Relaxed structures: Pnma SrNbO3(101) on Pm-3m UO3(100)

1 cell of SrNbO3(101) on 4 of UO3(100), with [010] along [001]; the film is strained by +2.8% and +2.6% in the plane and −1.3% along its normal. The learned potential PET-MAD placed the film on the substrate, for up to three pairs of terminations. DFT then relaxed up to 6 Å on each side of the interface, with the rest of the substrate held and the rest of the film rigid, and the same atoms of each slab alone.

The interface (12 Nb, 96 O, 12 Sr and 20 U atoms), relaxed in r2SCAN+rVV10:
140
Lattice="0 8.2611 0 -8.2611 0 0 0 0 44.8" pbc="T T F"
O -4.093 4.109 7.006
O -8.224 8.239 7.006
O -2.251 0.36 8.733
O -6.382 4.49 8.733
O -4.56 1.888 8.781
O -7.914 2.189 8.821
U -4.167 4.108 8.788
O -0.429 6.019 8.781
O -3.783 6.32 8.821
U -0.036 8.239 8.788
O -1.961 3.721 8.876
U -0.039 4.107 8.865
O -6.091 7.852 8.876
U -4.169 8.237 8.865
O -4.21 4.109 10.692
O -0.08 8.24 10.692
O -4.104 0.017 11.048
O -8.235 4.147 11.048
O -6.196 0 12.99
U -4.131 0 12.99
O -2.065 0 12.99
U 0 0 12.99
O -4.131 2.065 12.99
O 0 2.065 12.99
O -6.196 4.131 12.99
U -4.131 4.131 12.99
O -2.065 4.131 12.99
U 0 4.131 12.99
O -4.131 6.196 12.99
O 0 6.196 12.99
O -4.131 0 15.055
O 0 0 15.055
O -4.131 4.131 15.055
O 0 4.131 15.055
O -6.196 0 17.12
U -4.131 0 17.12
O -2.065 0 17.12
U 0 0 17.12
O -4.131 2.065 17.12
O 0 2.065 17.12
O -6.196 4.131 17.12
U -4.131 4.131 17.12
O -2.065 4.131 17.12
U 0 4.131 17.12
O -4.131 6.196 17.12
O 0 6.196 17.12
O -4.131 0 19.185
O 0 0 19.185
O -4.131 4.131 19.185
O 0 4.131 19.185
O -6.196 0 21.251
U -4.131 0 21.251
O -2.065 0 21.251
U 0 0 21.251
O -4.131 2.065 21.251
O 0 2.065 21.251
O -6.196 4.131 21.251
U -4.131 4.131 21.251
O -2.065 4.131 21.251
U 0 4.131 21.251
O -4.131 6.196 21.251
O 0 6.196 21.251
O -4.494 3.778 23.254
O -0.028 0.015 23.424
O -3.998 0.546 23.486
O -7.774 4.189 23.495
O -2.068 4.331 24.195
O -4.086 6.263 24.171
U -3.952 4.366 25.139
U -3.976 8.028 25.235
U -0.276 4.297 25.253
U -8.151 0.134 25.468
O -6.064 0.085 25.814
O -3.885 2.407 25.784
O -5.893 4.414 25.773
O -8.209 2.213 25.891
O -8.188 6.351 25.946
O -1.925 0.111 26.011
O -1.708 4.344 26.64
O -3.91 6.563 26.612
Sr -5.971 2.347 27.298
Sr -2.126 2.164 27.648
Sr -6.111 6.246 27.625
O -7.975 0.136 27.875
Sr -1.838 6.436 27.892
O -4.158 0.622 28.006
O -4.208 4.092 28.019
O -7.637 4.281 28
O -1.912 0.195 29.712
O -1.869 4.319 29.707
O -3.993 6.419 29.732
Nb -8.088 0.218 29.785
Nb -4.013 0.199 29.793
Nb -8.096 4.284 29.783
Nb -4.01 4.293 29.823
O -8.108 2.236 29.877
O -8.117 6.377 29.913
O -6.053 0.174 30.089
O -3.948 2.291 30.204
O -5.996 4.339 30.229
O -3.771 0.045 31.826
O -0.02 0.256 31.796
Sr -6.064 2.254 31.797
Sr -1.913 2.261 31.78
O -0.015 4.233 31.827
O -3.693 4.542 31.848
Sr -6.014 6.391 31.793
Sr -1.869 6.398 31.777
O -6.015 0.147 33.632
O -6.014 4.384 33.633
O -3.992 2.267 33.665
O -8.138 6.397 33.677
Nb -8.086 0.203 33.792
Nb -3.942 0.195 33.794
Nb -8.086 4.327 33.792
Nb -3.941 4.337 33.794
O -1.885 0.258 33.932
O -8.008 2.267 33.877
O -1.885 4.275 33.932
O -3.906 6.398 33.891
O -7.975 0.121 35.769
O -4.059 0.28 35.77
O -4.056 4.253 35.769
O -7.975 4.411 35.768
Sr -1.894 2.269 35.938
Sr -6.005 6.399 35.941
Sr -1.891 6.399 35.911
Sr -6.039 2.268 35.968
O -1.89 0.203 37.631
O -8.087 2.269 37.64
O -1.887 4.34 37.632
O -3.956 6.4 37.641
Nb -8.075 0.195 37.676
O -6.02 0.207 37.745
Nb -3.965 0.22 37.677
O -3.95 2.27 37.735
O -6.018 4.337 37.744
Nb -3.967 4.33 37.677
Nb -8.077 4.357 37.677
O -8.085 6.401 37.736

The strained slab of Pnma SrNbO3(101) alone (12 Nb, 36 O and 12 Sr atoms), relaxed in r2SCAN+rVV10:
60
Lattice="0 8.2611 0 -8.2611 0 0 0 0 23.04" pbc="T T F"
O -4.059 0.534 6.586
O -4.059 3.972 6.586
O -7.988 4.665 6.585
O -7.988 8.101 6.585
Sr -5.884 2.252 6.873
Sr -2.126 2.253 6.865
Sr -6.165 6.383 6.87
Sr -1.661 6.383 6.859
O -8.094 2.252 8.276
O -3.959 6.383 8.279
O -1.894 0.184 8.389
O -1.894 4.321 8.389
Nb -8.095 0.211 8.503
Nb -3.954 0.165 8.504
Nb -8.095 4.293 8.503
Nb -3.954 4.34 8.505
O -6.024 0.189 8.634
O -6.024 4.316 8.634
O -3.941 2.252 8.762
O -8.104 6.383 8.761
O -3.808 0.005 10.47
O -8.236 0.364 10.469
O -8.235 4.139 10.469
O -3.808 4.5 10.47
Sr -1.933 2.25 10.694
Sr -6.048 2.251 10.681
Sr -6.015 6.381 10.656
Sr -1.867 6.381 10.667
O -6.023 0.131 12.331
O -6.022 4.369 12.332
O -4 2.252 12.364
O -8.146 6.382 12.376
Nb -8.094 0.188 12.492
Nb -3.95 0.179 12.493
Nb -8.094 4.312 12.492
Nb -3.949 4.322 12.493
O -1.893 0.243 12.631
O -8.016 2.251 12.576
O -1.893 4.26 12.631
O -3.914 6.382 12.59
O -7.983 0.105 14.468
O -4.067 0.265 14.469
O -4.064 4.237 14.469
O -7.983 4.395 14.468
Sr -1.903 2.254 14.637
Sr -6.013 6.384 14.641
Sr -1.899 6.384 14.611
Sr -6.047 2.253 14.668
O -1.898 0.188 16.33
O -8.096 2.254 16.339
O -1.895 4.324 16.331
O -3.965 6.385 16.34
Nb -8.084 0.18 16.376
O -6.028 0.191 16.444
Nb -3.973 0.205 16.376
O -3.958 2.255 16.434
Nb -8.086 4.341 16.376
O -6.027 4.322 16.443
Nb -3.975 4.315 16.376
O -8.093 6.385 16.435

The interface (12 Nb, 96 O, 12 Sr and 20 U atoms), relaxed in r2SCAN+rVV10:
140
Lattice="0 8.2611 0 -8.2611 0 0 0 0 44.8" pbc="T T F"
O -4.093 4.109 6.73
O -8.224 8.239 6.73
O -2.251 0.36 8.457
O -4.56 1.888 8.505
O -7.914 2.189 8.545
U -4.167 4.108 8.512
O -6.382 4.49 8.457
O -0.429 6.019 8.505
O -3.783 6.32 8.545
U -0.036 8.239 8.512
O -1.961 3.721 8.6
U -0.039 4.107 8.589
O -6.091 7.852 8.6
U -4.169 8.237 8.589
O -4.21 4.109 10.416
O -0.08 8.24 10.416
O -4.104 0.017 10.772
O -8.235 4.147 10.772
O -6.196 0 12.714
U -4.131 0 12.714
O -2.065 0 12.714
U 0 0 12.714
O -4.131 2.065 12.714
O 0 2.065 12.714
O -6.196 4.131 12.714
U -4.131 4.131 12.714
O -2.065 4.131 12.714
U 0 4.131 12.714
O -4.131 6.196 12.714
O 0 6.196 12.714
O -4.131 0 14.779
O 0 0 14.779
O -4.131 4.131 14.779
O 0 4.131 14.779
O -6.196 0 16.844
U -4.131 0 16.844
O -2.065 0 16.844
U 0 0 16.844
O -4.131 2.065 16.844
O 0 2.065 16.844
O -6.196 4.131 16.844
U -4.131 4.131 16.844
O -2.065 4.131 16.844
U 0 4.131 16.844
O -4.131 6.196 16.844
O 0 6.196 16.844
O -4.131 0 18.909
O 0 0 18.909
O -4.131 4.131 18.909
O 0 4.131 18.909
O -6.196 0 20.975
U -4.131 0 20.975
O -2.065 0 20.975
U 0 0 20.975
O -4.131 2.065 20.975
O 0 2.065 20.975
O -6.196 4.131 20.975
U -4.131 4.131 20.975
O -2.065 4.131 20.975
U 0 4.131 20.975
O -4.131 6.196 20.975
O 0 6.196 20.975
O -3.646 4.122 23.108
O -0.482 4.123 23.144
O -7.79 8.252 23.137
O -4.627 8.252 23.116
O -6.202 4.03 23.953
O -2.069 8.159 23.953
U -4.348 4.073 24.945
U -3.902 8.202 24.937
U -8.025 4.079 24.969
U -0.224 8.21 24.978
O -4.092 2.032 25.144
O -4.176 6.141 25.145
O -0.046 2.013 25.184
O -8.222 6.163 25.185
O -2.12 4.127 26.177
O -6.124 8.259 26.178
O -6.158 4.088 26.371
O -2.116 8.219 26.369
Nb -6.21 0.161 28.021
Nb -2.025 4.292 28.018
O -8.242 0.111 28.152
Nb -2.084 0.163 28.221
O -0.015 4.239 28.163
Nb -6.153 4.289 28.223
O -4.121 0.109 28.397
O -6.175 2.076 28.372
O -4.133 4.234 28.392
O -2.069 6.204 28.366
O -2.074 2.109 28.482
O -6.169 6.239 28.476
Sr -8.251 2.175 29.945
Sr -8.252 6.308 29.936
Sr -4.159 2.188 30.024
Sr -4.084 6.323 30.013
O -6.371 0.098 30.204
O -6.385 4.024 30.217
O -1.894 4.231 30.206
O -1.875 8.147 30.217
O -4.128 0.021 32.008
O -4.132 4.175 32.008
Nb -6.202 0.027 32.102
Nb -2.057 0.049 32.148
O -2.06 2.088 32.053
Nb -2.057 4.152 32.1
O -6.223 6.22 32.06
Nb -6.202 4.172 32.15
O -6.182 2.094 32.347
O -2.054 6.225 32.348
O -8.258 0.038 32.384
O -0.001 4.141 32.385
Sr -8.214 6.222 34.034
Sr -4.078 6.219 33.992
O -2.27 0.228 34.123
Sr -4.175 2.088 34.053
Sr -0.048 2.091 34.077
O -2.273 3.957 34.122
O -5.995 4.358 34.124
O -5.994 8.089 34.125
O -6.18 2.093 35.835
O -2.116 6.222 35.828
O -8.26 0.01 35.911
O 0 4.18 35.913
Nb -6.192 0.002 36.118
Nb -2.068 0.05 36.117
Nb -2.068 4.137 36.115
Nb -6.192 4.185 36.117
O -4.131 0.05 36.279
O -2.042 2.093 36.305
O -4.131 4.14 36.279
O -6.18 6.224 36.32
Sr -8.188 2.094 37.797
Sr -4.464 2.089 37.817
Sr -3.812 6.224 37.787
Sr -0.069 6.217 37.789
O -6.393 0.394 38.03
O -6.394 3.788 38.031
O -1.876 4.52 38.025
O -1.876 7.916 38.026

The strained slab of Pnma SrNbO3(101) alone (12 Nb, 36 O and 12 Sr atoms), relaxed in r2SCAN+rVV10:
60
Lattice="0 8.2611 0 -8.2611 0 0 0 0 23.04" pbc="T T F"
O -8.256 0.018 6.577
O -6.187 2.083 6.588
O -8.256 4.149 6.576
O -2.065 6.213 6.59
Nb -6.206 0.037 6.674
O -4.126 0.019 6.722
Nb -2.049 0.003 6.673
O -2.062 2.082 6.71
Nb -6.207 4.13 6.674
O -4.126 4.147 6.723
Nb -2.049 4.165 6.673
O -6.192 6.213 6.713
Sr -4.123 2.084 8.439
Sr -0.02 2.084 8.407
Sr -8.24 6.215 8.398
Sr -4.137 6.214 8.426
O -6.312 0.116 8.568
O -6.313 4.048 8.568
O -1.934 4.242 8.567
O -1.934 8.183 8.567
O -2.063 2.081 10.412
O -4.124 4.17 10.401
O -6.226 6.212 10.417
O -4.123 8.255 10.402
Nb -6.186 0.012 10.538
Nb -2.061 0.026 10.536
Nb -2.062 4.136 10.535
Nb -6.187 4.151 10.538
O -8.254 0.037 10.715
O -6.165 2.081 10.692
O -8.255 4.125 10.715
O -2.039 6.212 10.691
Sr -8.206 6.212 12.446
Sr -4.071 6.209 12.404
O -2.262 0.217 12.535
Sr -4.168 2.077 12.465
Sr -0.041 2.081 12.489
O -2.266 3.946 12.534
O -5.987 4.347 12.536
O -5.986 8.079 12.536
O -6.173 2.083 14.247
O -2.108 6.212 14.239
O -8.252 0 14.323
O -8.254 4.169 14.325
Nb -2.06 0.04 14.529
Nb -2.061 4.126 14.527
Nb -6.185 4.175 14.529
Nb -6.185 8.253 14.53
O -4.124 0.039 14.69
O -2.035 2.083 14.716
O -4.124 4.13 14.69
O -6.173 6.214 14.732
Sr -8.181 2.084 16.209
Sr -4.457 2.079 16.229
Sr -3.804 6.213 16.199
Sr -0.061 6.207 16.2
O -6.386 0.384 16.442
O -6.386 3.778 16.443
O -1.869 4.51 16.436
O -1.868 7.905 16.438

The interface (12 Nb, 96 O, 12 Sr and 20 U atoms), relaxed in r2SCAN+rVV10:
140
Lattice="0 8.2611 0 -8.2611 0 0 0 0 46.08" pbc="T T F"
O -4.093 4.109 6.783
O -8.224 8.239 6.783
O -2.251 0.36 8.51
O -6.382 4.49 8.51
O -4.56 1.888 8.558
O -7.914 2.189 8.597
U -4.167 4.108 8.565
U -0.039 4.107 8.642
O -0.429 6.019 8.558
O -3.783 6.32 8.597
U -4.169 8.237 8.642
U -0.036 8.239 8.565
O -1.961 3.721 8.653
O -6.091 7.852 8.653
O -4.21 4.109 10.469
O -0.08 8.24 10.469
O -4.104 0.017 10.825
O -8.235 4.147 10.825
O -6.196 0 12.766
U -4.131 0 12.766
O -2.065 0 12.766
U 0 0 12.766
O -4.131 2.065 12.766
O 0 2.065 12.766
O -6.196 4.131 12.766
U -4.131 4.131 12.766
O -2.065 4.131 12.766
U 0 4.131 12.766
O -4.131 6.196 12.766
O 0 6.196 12.766
O -4.131 0 14.832
O 0 0 14.832
O -4.131 4.131 14.832
O 0 4.131 14.832
O -6.196 0 16.897
U -4.131 0 16.897
O -2.065 0 16.897
U 0 0 16.897
O -4.131 2.065 16.897
O 0 2.065 16.897
O -6.196 4.131 16.897
U -4.131 4.131 16.897
O -2.065 4.131 16.897
U 0 4.131 16.897
O -4.131 6.196 16.897
O 0 6.196 16.897
O -4.131 0 18.962
O 0 0 18.962
O -4.131 4.131 18.962
O 0 4.131 18.962
O -6.196 0 21.027
U -4.131 0 21.027
O -2.065 0 21.027
U 0 0 21.027
O -4.131 2.065 21.027
O 0 2.065 21.027
O -6.196 4.131 21.027
U -4.131 4.131 21.027
O -2.065 4.131 21.027
U 0 4.131 21.027
O -4.131 6.196 21.027
O 0 6.196 21.027
O -4.097 4.134 23.142
O -4.11 0.011 23.151
O -0.023 4.189 23.185
O -0.021 8.217 23.152
U -8.249 0.046 25.172
U -4.13 0.038 25.166
U -8.238 4.138 25.216
U -4.133 4.117 25.171
O -4.421 2.081 25.259
O -3.928 6.208 25.332
O -8.04 2.071 25.367
O -6.195 4.506 25.394
O -2.039 4.168 25.514
O -6.215 7.988 25.507
O -2.027 8.248 25.571
O -0.101 6.278 25.729
Sr -2.07 6.2 27.263
O -4.255 4.496 27.443
Sr -6.159 6.264 27.384
O -4.247 7.887 27.397
O -8.169 4.259 27.474
O -2.679 1.874 27.636
Nb -3.521 0.807 28.688
Nb -8.15 4.335 29.341
Nb -3.989 4.292 29.288
O -2.082 4.425 29.344
O -8.14 6.269 29.329
O -1.985 8.089 29.286
Nb -8.162 0.315 29.391
O -6.354 0.127 29.464
O -0.093 2.197 29.595
O -4.255 2.325 29.694
O -6.276 4.223 29.663
O -4.292 6.075 29.699
Sr -2.185 6.441 31.244
Sr -6.061 2.188 31.299
Sr -6.136 6.423 31.293
O -0.232 8.234 31.333
O -3.873 0.275 31.436
Sr -2.04 2.29 31.448
O -3.878 4.14 31.429
O -0.254 4.358 31.366
O -6.181 0.225 33.115
O -6.181 4.203 33.116
O -0.073 2.215 33.192
O -4.177 6.346 33.175
Nb -8.246 0.15 33.306
Nb -4.115 0.15 33.306
Nb -8.246 4.28 33.306
Nb -4.116 4.28 33.306
O -4.053 2.215 33.439
O -8.157 6.346 33.421
O -2.051 0.073 33.498
O -2.051 4.356 33.498
O -8.083 0.323 35.272
Sr -6.09 2.215 35.271
Sr -2.08 2.216 35.26
O -8.087 4.104 35.272
O -4.28 4.452 35.274
O -4.282 8.24 35.275
Sr -6.15 6.345 35.39
Sr -2.157 6.347 35.375
O -4.129 2.214 36.899
O 0.001 6.347 37.059
Nb -8.24 0.124 37.185
O -2.024 0.197 37.16
O -2.025 4.241 37.16
Nb -8.242 4.316 37.185
O -6.219 0.167 37.335
O -8.245 2.215 37.346
O -6.218 4.265 37.33
Nb -4.136 4.352 37.348
O -4.106 6.348 37.274
Nb -4.135 0.087 37.35
Sr -5.988 2.22 38.946
Sr -2.213 2.219 38.899
O -4.075 0.663 39.114
O -4.076 3.77 39.112

The strained slab of Pnma SrNbO3(101) alone (12 Nb, 36 O and 12 Sr atoms), relaxed in r2SCAN+rVV10:
60
Lattice="0 8.2611 0 -8.2611 0 0 0 0 25.6" pbc="T T F"
O -4.089 4.857 6.978
O -4.072 8.022 6.99
Sr -5.922 6.461 7.235
Sr -2.145 6.451 7.21
Nb -3.998 4.301 8.739
O -8.126 6.368 8.659
O -1.948 0.239 8.789
Nb -4.005 0.309 8.756
O -1.965 4.385 8.773
O -6.138 0.207 8.949
Nb -8.163 0.308 8.934
O -4.029 2.304 8.903
O -6.148 4.399 8.939
Nb -8.155 4.351 8.963
O -8.15 2.29 9.118
O -4.029 6.428 9.185
Sr -6.007 2.295 10.737
Sr -2.023 2.305 10.712
O -3.912 0.343 10.844
O -3.92 4.227 10.843
O -0.184 4.518 10.83
O -0.117 8.2 10.815
Sr -6.082 6.436 10.883
Sr -2.107 6.417 10.903
O -6.146 0.282 12.607
O -6.146 4.26 12.608
O -0.038 2.272 12.684
O -4.143 6.403 12.667
Nb -8.211 0.207 12.798
Nb -4.081 0.207 12.799
Nb -8.211 4.338 12.798
Nb -4.081 4.337 12.799
O -4.018 2.272 12.931
O -8.122 6.403 12.913
O -2.016 0.13 12.99
O -2.016 4.413 12.99
O -4.247 0.036 14.767
O -8.049 0.381 14.764
Sr -6.055 2.272 14.764
Sr -2.045 2.273 14.752
O -8.052 4.161 14.764
O -4.245 4.509 14.767
Sr -6.115 6.403 14.883
Sr -2.122 6.404 14.867
O -4.094 2.272 16.391
O -8.226 6.404 16.551
Nb -8.205 0.181 16.677
O -1.99 0.254 16.653
O -1.99 4.298 16.652
Nb -8.207 4.373 16.678
Nb -4.1 0.144 16.843
O -6.184 0.224 16.827
O -8.21 2.272 16.838
O -6.183 4.322 16.823
Nb -4.101 4.409 16.84
O -4.071 6.405 16.766
Sr -5.953 2.278 18.438
Sr -2.178 2.276 18.392
O -4.04 0.72 18.607
O -4.041 3.827 18.604
